Relaxed surfaces of Er2Pd6Be (Fm-3m)

Miller indices refer to the conventional cell with roughly a = 8.4 Å. A slab's termination, or an adsorbate's site, needn't be the most stable one. Unless it was free, the lattice is the bulk crystal's, which may come from another functional.

A (111) slab (2 Be, 4 Er and 12 Pd atoms), relaxed in RPBE:
18
Lattice="5.9959 0 0 -2.998 5.1926 0 0 0 22.7336" pbc="T T F"
Pd 2.998 0.093 7.614
Pd 1.58 2.55 7.614
Pd 4.416 2.55 7.614
Er 0 0 7.801
Be 0 3.462 8.863
Er 2.998 1.731 10.024
Pd 0 1.666 10.21
Pd -1.555 4.36 10.21
Pd 1.555 4.36 10.21
Pd 1.443 0.833 12.524
Pd 4.553 0.833 12.524
Pd 2.998 3.527 12.524
Er 0 3.462 12.709
Be 2.998 1.731 13.871
Er 0 0 14.933
Pd -1.418 2.643 15.119
Pd 1.418 2.643 15.119
Pd 0 5.1 15.119

A (111) slab with O added as an adsorbate (2 Be, 4 Er, 1 O and 12 Pd atoms), relaxed in RPBE with the first 9 atoms held:
19
Lattice="5.9959 0 0 -2.998 5.1926 0 0 0 22.7336" pbc="T T F"
Pd 2.998 0.093 6.364
Pd 1.58 2.55 6.364
Pd 4.416 2.55 6.364
Er 0 0 6.551
Be 0 3.462 7.613
Er 2.998 1.731 8.774
Pd 0 1.666 8.96
Pd -1.555 4.36 8.96
Pd 1.555 4.36 8.96
Pd 1.448 0.846 11.251
Pd 4.548 0.846 11.251
Pd 2.998 3.593 11.309
Er 0 3.465 11.417
Be 2.998 1.795 12.543
Pd 0 5.177 13.731
Pd -1.526 2.793 13.848
Pd 1.526 2.793 13.848
Er 0 0.159 13.852
O 0 1.872 15.019

A (111) slab with O added as an adsorbate (2 Be, 4 Er, 1 O and 12 Pd atoms), relaxed in RPBE with the first 9 atoms held:
19
Lattice="5.9959 0 0 -2.998 5.1926 0 0 0 22.7336" pbc="T T F"
Pd 2.998 0.093 6.364
Pd 1.58 2.55 6.364
Pd 4.416 2.55 6.364
Er 0 0 6.551
Be 0 3.462 7.613
Er 2.998 1.731 8.774
Pd 0 1.666 8.96
Pd -1.555 4.36 8.96
Pd 1.555 4.36 8.96
Pd 2.998 3.509 11.224
Pd 1.426 0.813 11.285
Pd 4.57 0.813 11.285
Er 0 3.417 11.459
Be 2.998 1.723 12.557
Pd 0 5.047 13.765
Er 2.998 5.124 13.85
Pd 1.446 2.502 13.923
Pd 4.549 2.502 13.923
O 2.998 3.5 15.103

A (111) slab with CO added as an adsorbate (2 Be, 1 C, 4 Er, 1 O and 12 Pd atoms), relaxed in RPBE with the first 9 atoms held:
20
Lattice="5.9959 0 0 -2.998 5.1926 0 0 0 22.7336" pbc="T T F"
Pd 2.998 0.093 6.364
Pd 1.58 2.55 6.364
Pd 4.416 2.55 6.364
Er 0 0 6.551
Be 0 3.462 7.613
Er 2.998 1.731 8.774
Pd 0 1.666 8.96
Pd -1.555 4.36 8.96
Pd 1.555 4.36 8.96
Pd 1.451 0.835 11.3
Pd 4.554 0.833 11.299
Pd 3 3.519 11.299
Er 0.001 3.461 11.388
Be 3.005 1.727 12.629
Er -2.994 5.19 13.674
Pd -1.394 2.652 13.921
Pd 1.401 2.653 13.912
Pd 0.004 5.075 13.921
C 0.008 3.458 15.373
O 0.008 3.458 16.555

A (111) slab with CO added as an adsorbate (2 Be, 1 C, 4 Er, 1 O and 12 Pd atoms), relaxed in RPBE with the first 9 atoms held:
20
Lattice="5.9959 0 0 -2.998 5.1926 0 0 0 22.7336" pbc="T T F"
Pd 2.998 0.093 6.364
Pd 1.58 2.55 6.364
Pd 4.416 2.55 6.364
Er 0 0 6.551
Be 0 3.462 7.613
Er 2.998 1.731 8.774
Pd 0 1.666 8.96
Pd -1.555 4.36 8.96
Pd 1.555 4.36 8.96
Pd 4.607 0.802 11.257
Pd 1.46 0.86 11.305
Pd 2.984 3.497 11.306
Er -0.018 3.473 11.416
Be 3.115 1.661 12.602
Er -2.921 5.148 13.685
Pd -1.328 2.584 13.869
Pd 0.096 5.05 13.871
Pd 1.573 2.554 13.999
C 1.725 2.464 15.93
O 1.757 2.449 17.087

A (100) slab (3 Be, 6 Er and 18 Pd atoms), relaxed in r2SCAN with the first 9 atoms held:
27
Lattice="5.8826 0 0 0 5.8826 0 0 0 25.7753" pbc="T T F"
Pd 1.403 1.403 11.8
Pd 4.48 1.403 11.8
Be 2.941 2.941 11.8
Pd 1.403 4.48 11.8
Pd 4.48 4.48 11.8
Pd 0 0 13.783
Er 2.941 0 13.879
Er 0 2.941 13.879
Pd 2.941 2.941 13.976
Be 0 0 7.48
Pd 1.533 1.533 7.747
Pd 4.35 1.533 7.747
Pd 1.533 4.35 7.747
Pd 4.35 4.35 7.747
Er 2.941 0 9.661
Er 0 2.941 9.661
Pd 2.941 2.941 9.663
Pd 0 0 9.756
Be 0 0 15.982
Pd 1.539 1.539 15.981
Pd 4.344 1.539 15.981
Pd 1.539 4.344 15.981
Pd 4.344 4.344 15.981
Pd 2.941 2.941 17.924
Er 2.941 0 17.999
Er 0 2.941 17.999
Pd 0 0 18.127

A (111) slab (3 Be, 6 Er and 18 Pd atoms), relaxed in r2SCAN:
27
Lattice="5.8826 0 0 -2.9413 5.0945 0 0 0 27.3989" pbc="T T F"
Pd 0 1.799 7.646
Pd -1.383 4.195 7.646
Pd 1.383 4.195 7.646
Er 2.941 1.698 7.767
Be 0 0 8.849
Er 0 3.396 10.005
Pd 1.535 0.886 10.164
Pd 4.347 0.886 10.164
Pd 2.941 3.322 10.164
Pd 2.941 0.073 12.444
Pd 1.534 2.511 12.444
Pd 4.349 2.511 12.444
Er 0 0 12.512
Be 0 3.396 13.699
Er 2.941 1.698 14.887
Pd 0 1.625 14.955
Pd -1.534 4.282 14.955
Pd 1.534 4.282 14.955
Pd 1.406 0.812 17.235
Pd 4.477 0.812 17.235
Pd 2.941 3.471 17.235
Er 0 3.396 17.393
Be 2.941 1.698 18.55
Er 0 0 19.632
Pd -1.383 2.598 19.753
Pd 1.383 2.598 19.753
Pd 0 4.993 19.753

A (311) slab (5 Be, 10 Er and 30 Pd atoms), relaxed in r2SCAN:
45
Lattice="5.8826 0 0 -2.9413 9.7552 0 0 0 26.6256" pbc="T T F"
Er 0 3.384 7.822
Pd -1.377 8.288 7.848
Pd 1.376 8.289 7.847
Pd 2.941 3.441 7.903
Be 0 0.055 8.053
Pd 0 6.021 8.568
Er 2.941 6.177 8.896
Pd 1.527 1.32 8.964
Pd 4.355 1.32 8.963
Pd 1.512 3.924 10.174
Pd 4.37 3.924 10.174
Er 0 8.78 10.202
Pd 2.941 8.83 10.206
Be 0 5.451 10.65
Er 0 1.742 11.395
Pd 2.941 1.798 11.359
Pd -1.57 6.699 11.514
Pd 1.57 6.699 11.514
Pd 0 4.416 12.669
Er 2.941 4.415 12.698
Pd -1.552 9.24 12.662
Pd 1.552 9.24 12.662
Be 2.941 0.887 13.313
Er 0 7.114 13.927
Pd 1.389 2.289 13.964
Pd 4.493 2.289 13.964
Pd 2.941 7.113 13.956
Pd -1.371 4.83 15.112
Pd 1.371 4.829 15.111
Er 0 0.031 15.231
Pd 0 9.731 15.266
Be 2.941 6.078 15.976
Pd 0 2.699 16.42
Er 2.941 2.749 16.424
Pd -1.429 7.605 16.452
Pd 1.429 7.605 16.452
Pd 1.528 0.454 17.662
Pd 4.355 0.454 17.662
Er 0 5.352 17.73
Pd 2.942 5.508 18.058
Be 0 1.719 18.572
Pd 0 8.088 18.722
Pd 1.565 3.24 18.778
Pd 4.318 3.24 18.778
Er 2.942 8.145 18.804

A (211) slab (7 Be, 14 Er and 42 Pd atoms), relaxed in r2SCAN:
63
Lattice="5.8826 0 0 0 14.4095 0 0 0 27.2457" pbc="T T F"
Pd 1.545 13.043 7.838
Pd 4.337 13.043 7.838
Be 0 0.099 8.326
Pd 2.941 10.751 8.442
Er 0 10.811 8.632
Er 0 3.446 8.669
Pd 2.941 3.473 8.735
Pd 1.383 8.307 9.342
Pd 4.499 8.307 9.342
Pd 1.526 1.202 9.426
Pd 4.356 1.202 9.426
Pd 0 5.973 9.862
Er 2.941 5.991 10.172
Be 2.941 9.586 10.212
Er 2.941 13.116 10.244
Pd 0 13.177 10.276
Pd 1.517 3.561 11.051
Pd 4.366 3.561 11.051
Pd 1.388 10.83 11.177
Pd 4.495 10.83 11.177
Be 0 4.957 11.785
Er 0 8.328 11.833
Er 0 1.191 11.892
Pd 2.941 1.254 11.863
Pd 2.941 8.32 11.986
Pd 1.55 6.049 12.839
Pd 4.332 6.049 12.839
Pd 1.39 13.136 12.751
Pd 4.492 13.136 12.751
Be 2.941 0 13.623
Pd 0 3.616 13.614
Er 2.941 3.601 13.614
Pd 0 10.793 13.631
Er 2.941 10.809 13.631
Pd 1.55 8.361 14.407
Pd 4.332 8.361 14.407
Pd 1.39 1.273 14.495
Pd 4.492 1.273 14.495
Pd 2.941 6.089 15.259
Er 0 6.081 15.413
Er 0 13.218 15.353
Pd 2.941 13.155 15.382
Be 0 9.453 15.461
Pd 1.388 3.579 16.068
Pd 4.495 3.579 16.068
Pd 1.517 10.849 16.195
Pd 4.366 10.849 16.195
Pd 0 1.233 16.97
Er 2.941 1.293 17.002
Be 2.941 4.823 17.034
Er 2.941 8.418 17.073
Pd 0 8.437 17.384
Pd 1.526 13.207 17.819
Pd 4.356 13.207 17.819
Pd 1.383 6.103 17.904
Pd 4.499 6.103 17.904
Pd 2.941 10.937 18.511
Er 0 3.599 18.614
Er 0 10.964 18.577
Pd 2.941 3.659 18.804
Be 0 14.311 18.92
Pd 1.545 1.366 19.407
Pd 4.337 1.366 19.407

A (221) slab (8 Be, 16 Er and 48 Pd atoms), relaxed in r2SCAN:
72
Lattice="5.8826 0 0 0 17.6479 0 0 0 27.8871" pbc="T T F"
Pd 1.569 17.388 7.854
Pd 4.314 17.388 7.854
Pd 0 2.265 8.341
Er 2.941 2.122 8.605
Pd 1.384 4.51 9.097
Pd 4.499 4.51 9.097
Be 0 0.285 9.203
Pd 2.941 7.002 9.699
Pd 0 15.778 9.833
Er 2.941 15.854 9.822
Er 0 6.889 9.936
Pd 1.564 9.305 10.313
Pd 4.319 9.305 10.313
Be 2.941 5.005 10.533
Pd 1.57 0.6 10.658
Pd 4.313 0.6 10.658
Er 0 3.044 11.144
Er 2.941 11.708 11.135
Pd 0 11.825 11.064
Pd 2.941 2.945 11.367
Pd 1.411 14.153 11.58
Pd 4.472 14.153 11.58
Be 0 9.729 11.736
Pd 1.402 5.419 12.046
Pd 4.481 5.419 12.046
Er 2.941 7.873 12.413
Er 0 16.623 12.532
Pd 2.941 16.791 12.585
Pd 0 7.753 12.694
Be 2.941 14.67 13.063
Pd 1.517 10.296 13.233
Pd 4.365 10.296 13.233
Pd 1.499 1.488 13.274
Pd 4.384 1.488 13.274
Er 0 12.736 13.757
Pd 2.941 12.648 13.856
Pd 0 4.02 14.031
Er 2.941 3.931 14.13
Pd 1.443 15.18 14.613
Pd 4.44 15.18 14.613
Pd 1.424 6.372 14.654
Pd 4.459 6.372 14.654
Be 0 1.998 14.824
Pd 2.941 8.914 15.194
Pd 0 17.525 15.302
Er 2.941 0.044 15.355
Er 0 8.794 15.474
Pd 1.54 11.248 15.841
Pd 4.343 11.248 15.841
Be 2.941 6.939 16.151
Pd 1.531 2.515 16.307
Pd 4.352 2.515 16.307
Pd 0 13.722 16.52
Er 2.941 13.624 16.743
Pd 2.941 4.843 16.823
Er 0 4.96 16.752
Pd 1.371 16.067 17.229
Pd 4.511 16.067 17.229
Be 0 11.662 17.354
Pd 1.378 7.362 17.574
Pd 4.505 7.362 17.574
Er 2.941 9.779 17.951
Er 0 0.814 18.065
Pd 2.941 0.89 18.054
Pd 0 9.665 18.189
Be 2.941 16.383 18.684
Pd 1.557 12.157 18.791
Pd 4.325 12.157 18.791
Er 0 14.545 19.282
Pd 2.941 14.402 19.546
Pd 1.372 16.928 20.033
Pd 4.51 16.928 20.033

A (221) slab (8 Be, 16 Er and 48 Pd atoms), relaxed in r2SCAN:
72
Lattice="5.8826 0 0 0 17.6479 0 0 0 26.4365" pbc="T T F"
Pd 0 2.151 7.809
Er 2.941 2.159 7.887
Be 0 0.01 8.207
Pd 1.383 4.467 8.336
Pd 4.5 4.467 8.336
Pd 1.473 13.381 8.564
Pd 4.41 13.381 8.564
Pd 2.941 6.988 9.014
Er 2.941 15.669 9.121
Er 0 6.903 9.174
Pd 0 15.696 9.17
Pd 1.554 9.304 9.588
Pd 4.329 9.304 9.588
Pd 1.527 0.515 9.747
Pd 4.355 0.515 9.747
Be 2.941 4.949 9.764
Er 0 3.007 10.431
Er 2.941 11.748 10.38
Pd 0 11.841 10.382
Pd 2.941 2.861 10.539
Be 0 9.749 11.025
Pd 1.399 14.202 11.112
Pd 4.483 14.202 11.112
Pd 1.401 5.431 11.254
Pd 4.481 5.431 11.254
Er 2.941 7.895 11.706
Er 0 16.687 11.831
Pd 2.941 16.783 11.766
Pd 0 7.755 11.942
Pd 1.541 1.454 12.47
Pd 4.342 1.454 12.47
Pd 1.51 10.308 12.543
Pd 4.372 10.308 12.543
Be 2.941 14.73 12.53
Pd 0 4.021 13.238
Pd 2.941 12.646 13.199
Er 0 12.704 13.154
Er 2.941 3.964 13.283
Be 0 1.937 13.906
Pd 1.431 6.36 13.893
Pd 4.452 6.36 13.893
Pd 1.4 15.213 13.966
Pd 4.482 15.213 13.966
Pd 2.941 8.912 14.495
Er 2.941 17.628 14.605
Er 0 8.773 14.73
Pd 0 17.532 14.67
Pd 1.54 11.236 15.182
Pd 4.343 11.236 15.182
Pd 1.542 2.465 15.324
Pd 4.341 2.465 15.324
Be 2.941 6.919 15.411
Pd 0 13.806 15.897
Er 2.941 13.66 16.005
Pd 2.941 4.827 16.054
Er 0 4.92 16.056
Be 0 11.719 16.672
Pd 1.414 16.153 16.69
Pd 4.468 16.153 16.69
Pd 1.387 7.364 16.848
Pd 4.495 7.364 16.848
Er 0 0.998 17.315
Pd 2.941 0.971 17.266
Er 2.941 9.764 17.263
Pd 0 9.679 17.423
Pd 1.468 3.287 17.872
Pd 4.414 3.287 17.872
Pd 1.558 12.2 18.101
Pd 4.324 12.2 18.101
Be 2.941 16.657 18.23
Er 0 14.508 18.55
Pd 2.941 14.516 18.627

A (211) slab (7 Be, 14 Er and 42 Pd atoms), relaxed in r2SCAN with the first 27 atoms held:
63
Lattice="5.8826 0 0 0 14.4095 0 0 0 28.134" pbc="T T F"
Pd 2.941 1.256 11.846
Er 0 1.201 11.925
Be 0 4.803 11.925
Er 0 8.406 11.925
Pd 2.941 8.35 12.003
Pd 1.403 13.153 12.735
Pd 4.48 13.153 12.735
Pd 1.539 6.059 12.813
Pd 4.344 6.059 12.813
Pd 0 10.863 13.544
Be 2.941 0 13.623
Er 2.941 3.602 13.623
Er 2.941 10.807 13.623
Pd 0 3.547 13.701
Pd 1.539 8.35 14.433
Pd 4.344 8.35 14.433
Pd 1.403 1.256 14.511
Pd 4.48 1.256 14.511
Pd 2.941 6.059 15.243
Er 0 6.004 15.321
Be 0 9.606 15.321
Er 0 13.209 15.321
Pd 2.941 13.153 15.4
Pd 1.403 3.547 16.131
Pd 4.48 3.547 16.131
Pd 1.539 10.863 16.209
Pd 4.344 10.863 16.209
Pd 1.511 13.042 7.799
Pd 4.372 13.042 7.799
Be 0 0.086 8.424
Pd 2.941 10.802 8.466
Er 0 10.797 8.625
Pd 1.384 8.32 9.401
Pd 4.498 8.32 9.401
Pd 1.509 1.222 9.517
Pd 4.373 1.222 9.517
Pd 0 6.08 10.184
Be 2.941 9.596 10.212
Er 2.941 13.226 10.187
Er 2.941 6.011 10.27
Pd 0 13.176 10.274
Pd 1.561 3.565 11.037
Pd 4.321 3.565 11.037
Pd 1.402 10.869 11.141
Pd 4.48 10.869 11.141
Pd 0 1.271 16.926
Er 2.941 1.264 17.105
Be 2.941 4.831 17.055
Er 2.941 8.382 17.063
Pd 0 8.397 17.171
Pd 1.499 13.184 17.8
Pd 4.383 13.184 17.8
Pd 1.362 6.088 17.863
Pd 4.52 6.088 17.863
Er 0 10.81 18.641
Pd 2.941 10.986 18.6
Er 0 3.624 18.65
Be 0 0.111 18.773
Pd 2.941 3.579 18.807
Pd 1.554 1.35 19.636
Pd 4.328 1.35 19.636
Er 2.941 13.362 20.191
Pd 0 13.061 20.338

A (111) slab with C added as an adsorbate (2 Be, 1 C, 4 Er and 12 Pd atoms), relaxed in RPBE with the first 9 atoms held:
19
Lattice="5.9959 0 0 -2.998 5.1926 0 0 0 22.7336" pbc="T T F"
Pd 2.998 0.093 6.364
Pd 1.58 2.55 6.364
Pd 4.416 2.55 6.364
Er 0 0 6.551
Be 0 3.462 7.613
Er 2.998 1.731 8.774
Pd 0 1.666 8.96
Pd -1.555 4.36 8.96
Pd 1.555 4.36 8.96
Pd 4.53 0.84 11.259
Pd 1.482 0.855 11.276
Pd 2.993 3.504 11.259
Er -0.012 3.455 11.441
Be 3.039 1.754 12.705
Er 0.008 0.004 13.614
Pd -1.363 2.675 14.144
Pd 1.388 2.673 14.083
Pd 0.011 5.058 14.083
C 3.002 1.733 14.65

A (111) slab with C added as an adsorbate (2 Be, 1 C, 4 Er and 12 Pd atoms), relaxed in RPBE with the first 9 atoms held:
19
Lattice="5.9959 0 0 -2.998 5.1926 0 0 0 22.7336" pbc="T T F"
Pd 2.998 0.093 6.364
Pd 1.58 2.55 6.364
Pd 4.416 2.55 6.364
Er 0 0 6.551
Be 0 3.462 7.613
Er 2.998 1.731 8.774
Pd 0 1.666 8.96
Pd -1.555 4.36 8.96
Pd 1.555 4.36 8.96
Pd 4.585 0.815 11.158
Pd 1.469 0.907 11.331
Pd 2.947 3.468 11.331
Er -0.117 3.529 11.539
Be 3.265 1.577 12.708
Er 5.783 0.123 13.643
Pd 1.48 2.607 13.838
C -0.115 3.528 14.319
Pd 2.745 0.24 14.487
Pd 4.162 2.696 14.487

A (111) slab with CH3 added as an adsorbate (2 Be, 1 C, 4 Er, 3 H and 12 Pd atoms), relaxed in RPBE with the first 9 atoms held:
22
Lattice="5.9959 0 0 -2.998 5.1926 0 0 0 22.7336" pbc="T T F"
Pd 2.998 0.093 6.364
Pd 1.58 2.55 6.364
Pd 4.416 2.55 6.364
Er 0 0 6.551
Be 0 3.462 7.613
Er 2.998 1.731 8.774
Pd 0 1.666 8.96
Pd -1.555 4.36 8.96
Pd 1.555 4.36 8.96
Pd 1.453 0.831 11.272
Pd 4.587 0.814 11.319
Pd 3.006 3.519 11.273
Er 0.002 3.461 11.392
Be 3.037 1.705 12.581
Er -2.933 5.157 13.685
Pd 1.455 2.622 13.753
Pd -1.37 2.62 13.853
Pd 0.047 5.068 13.856
C -1.201 4.156 15.679
H -2.108 4.715 15.991
H -1.282 3.168 16.167
H -0.359 4.66 16.185

A (111) slab with CH3 added as an adsorbate (2 Be, 1 C, 4 Er, 3 H and 12 Pd atoms), relaxed in RPBE with the first 9 atoms held:
22
Lattice="5.9959 0 0 -2.998 5.1926 0 0 0 22.7336" pbc="T T F"
Pd 2.998 0.093 6.364
Pd 1.58 2.55 6.364
Pd 4.416 2.55 6.364
Er 0 0 6.551
Be 0 3.462 7.613
Er 2.998 1.731 8.774
Pd 0 1.666 8.96
Pd -1.555 4.36 8.96
Pd 1.555 4.36 8.96
Pd 1.452 0.842 11.252
Pd 4.585 0.803 11.316
Pd 3.019 3.532 11.295
Er 0.015 3.482 11.396
Be 3.023 1.688 12.583
Er 0.112 0.045 13.74
Pd -1.346 2.626 13.767
Pd 1.498 2.732 13.754
Pd 0.038 5.146 13.949
C -1.159 4.908 15.8
H 1.3 0.655 16.042
H -1.845 4.057 15.981
H -0.354 4.809 16.54

A (111) slab with CH3 added as an adsorbate (2 Be, 1 C, 4 Er, 3 H and 12 Pd atoms), relaxed in RPBE with the first 9 atoms held:
22
Lattice="5.9959 0 0 -2.998 5.1926 0 0 0 22.7336" pbc="T T F"
Pd 2.998 0.093 6.364
Pd 1.58 2.55 6.364
Pd 4.416 2.55 6.364
Er 0 0 6.551
Be 0 3.462 7.613
Er 2.998 1.731 8.774
Pd 0 1.666 8.96
Pd -1.555 4.36 8.96
Pd 1.555 4.36 8.96
Pd 1.455 0.848 11.281
Pd 4.581 0.817 11.288
Pd 2.991 3.509 11.281
Er 0.006 3.458 11.418
Be 3.025 1.715 12.622
Er -2.925 5.151 13.669
Pd -1.347 2.592 13.82
Pd 0.08 5.064 13.82
Pd 1.507 2.592 14.004
C 1.339 2.689 16.135
H 1.341 1.656 16.511
H 0.44 3.208 16.485
H 2.235 3.203 16.511
